Relaxed structures from a DFT study of SiPh(OMe)3 adsorbed on hydroxylated anatase TiO2(001), with 4.7 terminal OH per nm²

They can include metastable forms and reference structures, such as a clean host or a free molecule. Learned potentials proposed many of the starting structures, and made any amorphous part.

A slab (C9H38O159SiTi72), relaxed in r2SCAN+rVV10 with the first 126 atoms held:
279
Lattice="16.0162 0 0 0 16.0162 0 0 0 36" pbc="T T F"
H 9.958 5.551 5
H 1.95 13.559 5
H 14.754 0.463 5.51
H 6.746 8.471 5.51
H 10.25 1.409 5.616
H 2.242 9.417 5.616
O 10.219 4.954 5.709
H 6.497 6.484 5.725
O 2.211 12.962 5.709
H 14.505 14.492 5.725
H 12.298 1.502 5.768
O 13.131 2.053 5.821
H 9.249 3.735 5.76
O 5.84 5.739 5.788
O 7.384 7.803 5.818
H 4.29 9.51 5.768
O 5.123 10.061 5.821
H 1.241 11.743 5.76
O 13.848 13.747 5.788
O 15.392 15.811 5.818
O 10.915 0.749 5.883
O 8.667 2.93 5.881
O 2.907 8.757 5.883
O 0.658 10.938 5.881
O 6.492 1.167 6.598
O 1.571 1.506 6.622
O 3.839 3.863 6.621
O 14.852 4.218 6.598
O 1.2 6.479 6.627
O 14.5 9.176 6.598
O 9.579 9.515 6.622
O 11.848 11.871 6.621
O 6.844 12.226 6.598
O 9.208 14.487 6.627
O 12.167 6.858 6.658
O 4.159 14.866 6.658
Ti 13.693 2.987 7.22
Ti 5.073 5.052 7.205
Ti 11.011 5.653 7.233
Ti 5.685 10.995 7.22
Ti 13.081 13.06 7.205
Ti 3.003 13.661 7.233
Ti 0.365 0.361 7.269
Ti 7.715 2.343 7.252
Ti 2.356 7.69 7.28
Ti 8.373 8.369 7.269
Ti 15.723 10.351 7.252
Ti 10.364 15.698 7.28
Ti 5.368 0.027 7.417
Ti 2.706 2.705 7.414
Ti 0.011 5.345 7.405
Ti 13.376 8.035 7.417
Ti 10.714 10.713 7.414
Ti 8.019 13.353 7.405
O 12.133 4.129 7.643
O 9.47 6.822 7.65
O 4.125 12.137 7.643
O 1.462 14.83 7.65
O 6.531 3.824 7.693
O 3.888 6.589 7.657
O 14.539 11.832 7.693
O 11.896 14.597 7.657
O 9.057 1.023 7.778
O 4.028 1.355 7.785
O 14.994 1.624 7.752
O 1.326 3.99 7.78
O 14.694 6.686 7.775
O 1.049 9.031 7.778
O 12.036 9.363 7.785
O 6.986 9.632 7.752
O 9.335 11.998 7.78
O 6.686 14.694 7.775
O 0.06 0.046 9.237
O 10.711 0.019 9.233
O 8.052 2.701 9.218
O 13.377 2.707 9.204
O 5.367 5.364 9.187
O 10.733 5.395 9.197
O 2.703 8.027 9.233
O 8.069 8.054 9.237
O 0.044 10.709 9.218
O 5.369 10.715 9.204
O 2.725 13.403 9.197
O 13.375 13.373 9.187
O 5.392 0.047 9.333
O 2.711 2.708 9.337
O 0.035 5.372 9.328
O 13.4 8.055 9.333
O 10.719 10.716 9.337
O 8.043 13.38 9.328
Ti 6.707 4.029 9.633
Ti 12.032 4.013 9.639
Ti 4.057 6.707 9.639
Ti 9.362 6.693 9.65
Ti 4.024 12.021 9.639
Ti 14.715 12.037 9.633
Ti 1.354 14.701 9.65
Ti 12.065 14.715 9.639
Ti 4.034 1.363 9.728
Ti 9.363 1.35 9.663
Ti 14.718 1.375 9.658
Ti 1.37 4.038 9.727
Ti 14.708 6.693 9.728
Ti 1.355 9.358 9.663
Ti 6.71 9.383 9.658
Ti 12.042 9.371 9.728
Ti 9.378 12.046 9.727
Ti 6.7 14.701 9.728
O 2.705 0.021 10.096
O 8.034 0.018 10.125
O 13.389 0.027 10.058
O 0.03 2.708 10.119
O 5.373 2.7 10.103
O 10.705 2.7 10.059
O 2.707 5.369 10.093
O 8.041 5.367 10.06
O 13.372 5.361 10.093
O 0.026 8.026 10.125
O 5.381 8.035 10.058
O 10.713 8.029 10.096
O 2.697 10.708 10.059
O 8.038 10.716 10.119
O 13.381 10.708 10.103
O 0.033 13.375 10.06
O 5.364 13.369 10.093
O 10.715 13.377 10.093
O 12.048 4.027 11.609
O 9.381 6.676 11.63
O 4.059 12.009 11.613
O 1.356 14.705 11.634
O 4.059 1.332 11.686
O 14.716 1.345 11.653
O 9.382 1.367 11.693
O 6.705 4.043 11.687
O 1.334 4.061 11.681
O 4.063 6.696 11.659
O 14.713 6.685 11.695
O 1.37 9.384 11.693
O 6.68 9.373 11.655
O 12.018 9.393 11.7
O 9.399 12.009 11.685
O 14.752 12.028 11.671
O 6.686 14.709 11.698
O 12.051 14.731 11.664
Ti 2.702 0.002 12.025
Ti 0.017 2.694 12.035
Ti 13.357 5.369 12.032
Ti 10.656 8.055 12.045
Ti 5.378 13.348 12.032
Ti 13.382 0.013 12.101
Ti 8.036 0.069 12.125
Ti 5.34 2.731 12.137
Ti 10.741 2.682 12.072
Ti 8.066 5.319 12.081
Ti 2.73 5.358 12.093
Ti 0.054 8.049 12.12
Ti 5.36 8.031 12.082
Ti 2.712 10.71 12.081
Ti 8.07 10.653 12.054
Ti 13.409 10.715 12.115
Ti 0.026 13.36 12.092
Ti 10.717 13.398 12.087
O 1.387 1.377 12.4
O 14.675 4.005 12.426
O 12.035 6.722 12.431
O 6.73 12.025 12.443
O 4.028 14.673 12.42
O 12.079 1.357 12.531
O 3.988 4.007 12.478
O 9.424 4.048 12.478
O 1.355 6.708 12.54
O 6.774 6.754 12.522
O 9.334 9.328 12.463
O 4.058 9.364 12.534
O 1.408 12.081 12.506
O 12.102 12.101 12.499
O 9.335 14.704 12.508
O 14.747 14.722 12.549
O 6.698 1.365 12.587
O 14.7 9.341 12.556
O 2.694 0.005 13.967
O 0.015 2.675 13.982
O 10.969 2.94 13.973
O 2.532 5.218 14.03
O 13.356 5.354 13.983
O 10.605 7.972 14.018
O 8.002 10.619 14.033
O 2.925 10.938 13.996
O 10.505 13.207 13.989
O 5.333 13.316 13.986
O 13.494 0.119 14.097
O 5.196 2.586 14.092
O 8.116 5.336 14.066
O 15.952 7.923 14.124
O 5.33 7.978 14.123
O 13.298 10.64 14.06
O 0.161 13.469 14.093
O 7.943 15.922 14.123
Ti 1.406 1.391 14.301
Ti 14.688 4.013 14.335
Ti 12.03 6.711 14.328
Ti 6.685 11.993 14.335
Ti 4.045 14.702 14.336
Ti 6.664 6.684 14.445
Ti 12.345 1.666 14.518
Ti 9.703 4.318 14.471
H 6.143 4.399 14.533
Ti 1.028 6.404 14.5
Ti 9.355 9.349 14.509
Ti 4.274 9.641 14.518
Ti 11.801 11.822 14.451
Ti 1.692 12.367 14.48
Ti 9.035 14.39 14.469
Ti 15.031 15.031 14.519
Ti 6.383 1.091 14.553
Ti 3.753 3.889 14.641
O 5.515 5.136 14.589
Ti 14.404 9.095 14.555
O 10.608 10.578 14.886
O 2.571 2.553 15.011
O 0.22 0.171 15.073
O 13.557 2.843 15.148
O 15.872 5.188 15.08
O 10.872 5.507 15.081
O 13.168 7.895 15.104
O 7.961 7.996 15.095
O 5.524 10.792 15.1
O 7.86 13.175 15.082
O 2.853 13.557 15.131
O 5.198 15.855 15.117
O 11.397 1.11 15.915
O 9.207 3.285 15.922
O 3.364 9.089 15.941
O 1.118 11.378 15.928
O 12.319 12.662 15.941
O 10.04 14.947 15.923
H 10.829 0.286 15.979
O 7.07 1.863 15.981
H 7.881 2.442 16.042
O 1.957 6.933 16.004
H 2.807 8.263 16.044
O 15.065 9.81 16.02
H 15.79 10.485 16.073
H 13.101 13.261 16.073
O 14.347 14.271 16.064
H 9.884 2.624 16.161
H 1.772 10.717 16.215
H 10.715 14.294 16.176
O 3.715 4.518 16.381
H 2.478 6.191 16.368
O 6.971 6.43 16.445
O 9.284 9.171 16.516
H 4.464 5.07 16.628
H 6.385 4.482 16.813
Si 8.182 7.749 16.772
H 14.952 14.073 16.787
H 11.176 7.561 17.106
H 6.342 10.133 17.071
O 9.299 6.666 17.276
C 6.737 5.359 17.357
H 10.976 9.965 17.404
H 9.546 11.023 17.391
C 9.892 9.996 17.514
H 11.119 5.927 17.794
C 10.608 6.889 17.757
H 7.669 5.1 17.856
C 6.427 9.649 18.037
H 5.995 5.666 18.101
C 7.221 8.507 18.179
H 9.6 9.634 18.5
H 10.588 7.321 18.763
H 5.104 11.052 18.974
C 5.722 10.173 19.113
C 7.299 7.915 19.447
H 7.916 7.034 19.595
C 5.811 9.572 20.363
C 6.605 8.444 20.53
H 5.266 9.982 21.205
H 6.684 7.974 21.504

A slab (C9H38O159SiTi72), relaxed in r2SCAN+rVV10 with the first 126 atoms held:
279
Lattice="16.0162 0 0 0 16.0162 0 0 0 36" pbc="T T F"
H 9.958 5.551 5
H 1.95 13.559 5
H 14.754 0.463 5.51
H 6.746 8.471 5.51
H 10.25 1.409 5.616
H 2.242 9.417 5.616
O 10.219 4.954 5.709
H 6.497 6.484 5.725
O 2.211 12.962 5.709
H 14.505 14.492 5.725
H 12.298 1.502 5.768
O 13.131 2.053 5.821
H 9.249 3.735 5.76
O 5.84 5.739 5.788
O 7.384 7.803 5.818
H 4.29 9.51 5.768
O 5.123 10.061 5.821
H 1.241 11.743 5.76
O 13.848 13.747 5.788
O 15.392 15.811 5.818
O 10.915 0.749 5.883
O 8.667 2.93 5.881
O 2.907 8.757 5.883
O 0.658 10.938 5.881
O 6.492 1.167 6.598
O 1.571 1.506 6.622
O 3.839 3.863 6.621
O 14.852 4.218 6.598
O 1.2 6.479 6.627
O 14.5 9.176 6.598
O 9.579 9.515 6.622
O 11.848 11.871 6.621
O 6.844 12.226 6.598
O 9.208 14.487 6.627
O 12.167 6.858 6.658
O 4.159 14.866 6.658
Ti 13.693 2.987 7.22
Ti 5.073 5.052 7.205
Ti 11.011 5.653 7.233
Ti 5.685 10.995 7.22
Ti 13.081 13.06 7.205
Ti 3.003 13.661 7.233
Ti 0.365 0.361 7.269
Ti 7.715 2.343 7.252
Ti 2.356 7.69 7.28
Ti 8.373 8.369 7.269
Ti 15.723 10.351 7.252
Ti 10.364 15.698 7.28
Ti 5.368 0.027 7.417
Ti 2.706 2.705 7.414
Ti 0.011 5.345 7.405
Ti 13.376 8.035 7.417
Ti 10.714 10.713 7.414
Ti 8.019 13.353 7.405
O 12.133 4.129 7.643
O 9.47 6.822 7.65
O 4.125 12.137 7.643
O 1.462 14.83 7.65
O 6.531 3.824 7.693
O 3.888 6.589 7.657
O 14.539 11.832 7.693
O 11.896 14.597 7.657
O 9.057 1.023 7.778
O 4.028 1.355 7.785
O 14.994 1.624 7.752
O 1.326 3.99 7.78
O 14.694 6.686 7.775
O 1.049 9.031 7.778
O 12.036 9.363 7.785
O 6.986 9.632 7.752
O 9.335 11.998 7.78
O 6.686 14.694 7.775
O 0.06 0.046 9.237
O 10.711 0.019 9.233
O 8.052 2.701 9.218
O 13.377 2.707 9.204
O 5.367 5.364 9.187
O 10.733 5.395 9.197
O 2.703 8.027 9.233
O 8.069 8.054 9.237
O 0.044 10.709 9.218
O 5.369 10.715 9.204
O 2.725 13.403 9.197
O 13.375 13.373 9.187
O 5.392 0.047 9.333
O 2.711 2.708 9.337
O 0.035 5.372 9.328
O 13.4 8.055 9.333
O 10.719 10.716 9.337
O 8.043 13.38 9.328
Ti 6.707 4.029 9.633
Ti 12.032 4.013 9.639
Ti 4.057 6.707 9.639
Ti 9.362 6.693 9.65
Ti 4.024 12.021 9.639
Ti 14.715 12.037 9.633
Ti 1.354 14.701 9.65
Ti 12.065 14.715 9.639
Ti 4.034 1.363 9.728
Ti 9.363 1.35 9.663
Ti 14.718 1.375 9.658
Ti 1.37 4.038 9.727
Ti 14.708 6.693 9.728
Ti 1.355 9.358 9.663
Ti 6.71 9.383 9.658
Ti 12.042 9.371 9.728
Ti 9.378 12.046 9.727
Ti 6.7 14.701 9.728
O 2.705 0.021 10.096
O 8.034 0.018 10.125
O 13.389 0.027 10.058
O 0.03 2.708 10.119
O 5.373 2.7 10.103
O 10.705 2.7 10.059
O 2.707 5.369 10.093
O 8.041 5.367 10.06
O 13.372 5.361 10.093
O 0.026 8.026 10.125
O 5.381 8.035 10.058
O 10.713 8.029 10.096
O 2.697 10.708 10.059
O 8.038 10.716 10.119
O 13.381 10.708 10.103
O 0.033 13.375 10.06
O 5.364 13.369 10.093
O 10.715 13.377 10.093
O 12.052 4.018 11.607
O 9.363 6.693 11.637
O 4.043 12.027 11.605
O 1.357 14.703 11.637
O 4.041 1.35 11.679
O 9.384 1.37 11.692
O 14.705 1.355 11.656
O 1.362 4.04 11.687
O 6.716 4.032 11.681
O 4.055 6.702 11.672
O 14.71 6.689 11.697
O 1.362 9.386 11.695
O 6.698 9.366 11.652
O 12.04 9.373 11.689
O 9.374 12.035 11.669
O 14.72 12.044 11.678
O 6.703 14.7 11.699
O 12.062 14.707 11.67
Ti 2.697 0.007 12.026
Ti 0.02 2.69 12.036
Ti 13.367 5.358 12.032
Ti 10.692 8.023 12.032
Ti 8.032 10.689 12.043
Ti 5.367 13.355 12.03
Ti 13.362 0.019 12.098
Ti 8.062 0.052 12.124
Ti 5.392 2.702 12.114
Ti 10.719 2.71 12.082
Ti 2.716 5.392 12.106
Ti 8.023 5.359 12.104
Ti 5.375 8.028 12.114
Ti 0.045 8.06 12.131
Ti 2.72 10.703 12.076
Ti 13.389 10.718 12.13
Ti 0.025 13.35 12.087
Ti 10.718 13.372 12.097
O 1.368 1.362 12.426
O 14.696 4.009 12.438
O 12.036 6.685 12.424
O 9.367 9.362 12.432
O 6.694 12.024 12.437
O 4.027 14.695 12.421
O 12.059 1.354 12.536
O 4.043 4.036 12.523
O 9.397 4.053 12.509
O 1.372 6.711 12.545
O 4.032 9.368 12.526
O 1.389 12.071 12.498
O 12.058 12.06 12.546
O 9.378 14.717 12.535
O 14.745 14.732 12.535
O 6.722 1.357 12.569
O 6.727 6.71 12.557
O 14.709 9.37 12.573
O 2.701 0.026 13.977
O 5.151 2.482 14.034
O 0.015 2.668 13.994
O 10.991 2.984 13.978
O 13.344 5.323 13.987
O 10.696 8.016 13.974
O 8.035 10.697 13.994
O 2.979 11.007 13.977
O 10.389 13.072 13.986
O 5.319 13.325 13.978
O 13.461 0.092 14.107
O 2.523 5.187 14.051
O 8.177 5.458 14.087
O 15.923 7.889 14.097
O 5.515 8.2 14.059
O 13.192 10.553 14.077
O 0.137 13.444 14.087
O 7.948 15.914 14.123
Ti 1.355 1.345 14.329
Ti 12.04 6.698 14.347
Ti 4.042 14.704 14.342
Ti 14.691 4.005 14.35
Ti 9.365 9.355 14.362
Ti 6.688 12.017 14.36
Ti 12.326 1.671 14.511
Ti 3.702 3.696 14.476
Ti 9.702 4.356 14.479
Ti 1.046 6.386 14.523
Ti 7.004 7.003 14.549
Ti 4.342 9.694 14.504
Ti 11.69 11.713 14.52
Ti 1.703 12.368 14.461
Ti 9.04 14.369 14.486
Ti 14.984 14.987 14.485
Ti 6.392 1.055 14.552
Ti 14.393 9.069 14.558
O 0.186 0.12 15.053
O 2.522 2.514 15.102
O 13.561 2.822 15.148
O 15.871 5.192 15.094
O 10.857 5.552 15.142
O 13.2 7.838 15.137
O 7.817 13.221 15.13
O 2.827 13.586 15.133
O 5.206 15.836 15.138
O 8.214 8.189 15.154
O 10.526 10.488 15.166
O 5.554 10.857 15.172
O 11.373 1.116 15.907
O 9.156 3.298 15.887
O 4.5 4.451 15.914
H 2.776 8.306 15.938
O 3.384 9.105 15.875
O 1.135 11.359 15.902
O 12.245 12.668 15.912
O 10.104 14.904 15.897
H 10.847 0.265 15.974
O 7.023 1.854 15.99
H 7.793 2.485 16.025
H 5.545 5.59 15.965
O 6.253 6.301 15.98
O 1.863 7.059 16.012
O 15.079 9.814 15.993
H 15.828 10.467 16.03
H 13.047 13.258 15.996
O 14.322 14.169 16.024
H 9.817 2.623 16.129
H 10.766 14.231 16.146
H 1.804 10.706 16.175
H 14.952 13.675 16.56
H 4.552 4.026 16.808
H 2.225 6.542 16.768
H 14.859 1.356 17.33
C 15.689 1.976 17.645
H 14.536 3.786 17.62
H 1.06 0.34 17.763
C 15.511 3.346 17.799
C 0.92 1.407 17.886
H 4.787 7.225 17.946
C 0.561 4.148 18.184
H 6.354 4.935 18.221
C 1.987 2.209 18.27
H 0.41 5.218 18.288
O 3.057 6.12 18.283
H 2.961 1.76 18.432
C 1.826 3.594 18.422
H 3.348 8.149 18.42
O 4.591 3.859 18.468
C 3.913 7.237 18.599
H 6.522 3.271 18.824
C 5.928 4.181 18.886
Si 3.228 4.646 18.971
H 4.215 7.198 19.646
H 5.929 4.558 19.91
O 3.346 4.914 20.573
H 4.285 3.212 21.334
H 2.513 3.24 21.485
C 3.417 3.853 21.52
H 3.51 4.294 22.511

The free adsorbate (C9H14O3Si), relaxed in r2SCAN+rVV10:
27
C9H14O3Si
Si 0.757 -0.437 -0.417
C -1.75 0.115 0.756
C -2.827 0.91 1.126
C -2.803 2.275 0.863
C -1.7 2.839 0.232
C -0.627 2.041 -0.141
C -0.632 0.664 0.112
H -1.774 -0.948 0.977
H -3.683 0.468 1.621
H -3.64 2.898 1.153
H -1.678 3.904 0.031
H 0.232 2.487 -0.63
C 1.319 -1.275 2.069
O 1.025 -1.588 0.716
H 2.273 -0.746 2.152
H 0.536 -0.654 2.514
H 1.386 -2.21 2.626
C -0.528 -2.259 -1.913
O 0.467 -1.254 -1.795
H -0.371 -3.054 -1.18
H -0.463 -2.682 -2.915
H -1.529 -1.838 -1.776
C 3.251 0.043 -1.262
O 2.045 0.519 -0.676
H 3.984 0.848 -1.222
H 3.642 -0.821 -0.716
H 3.087 -0.244 -2.303
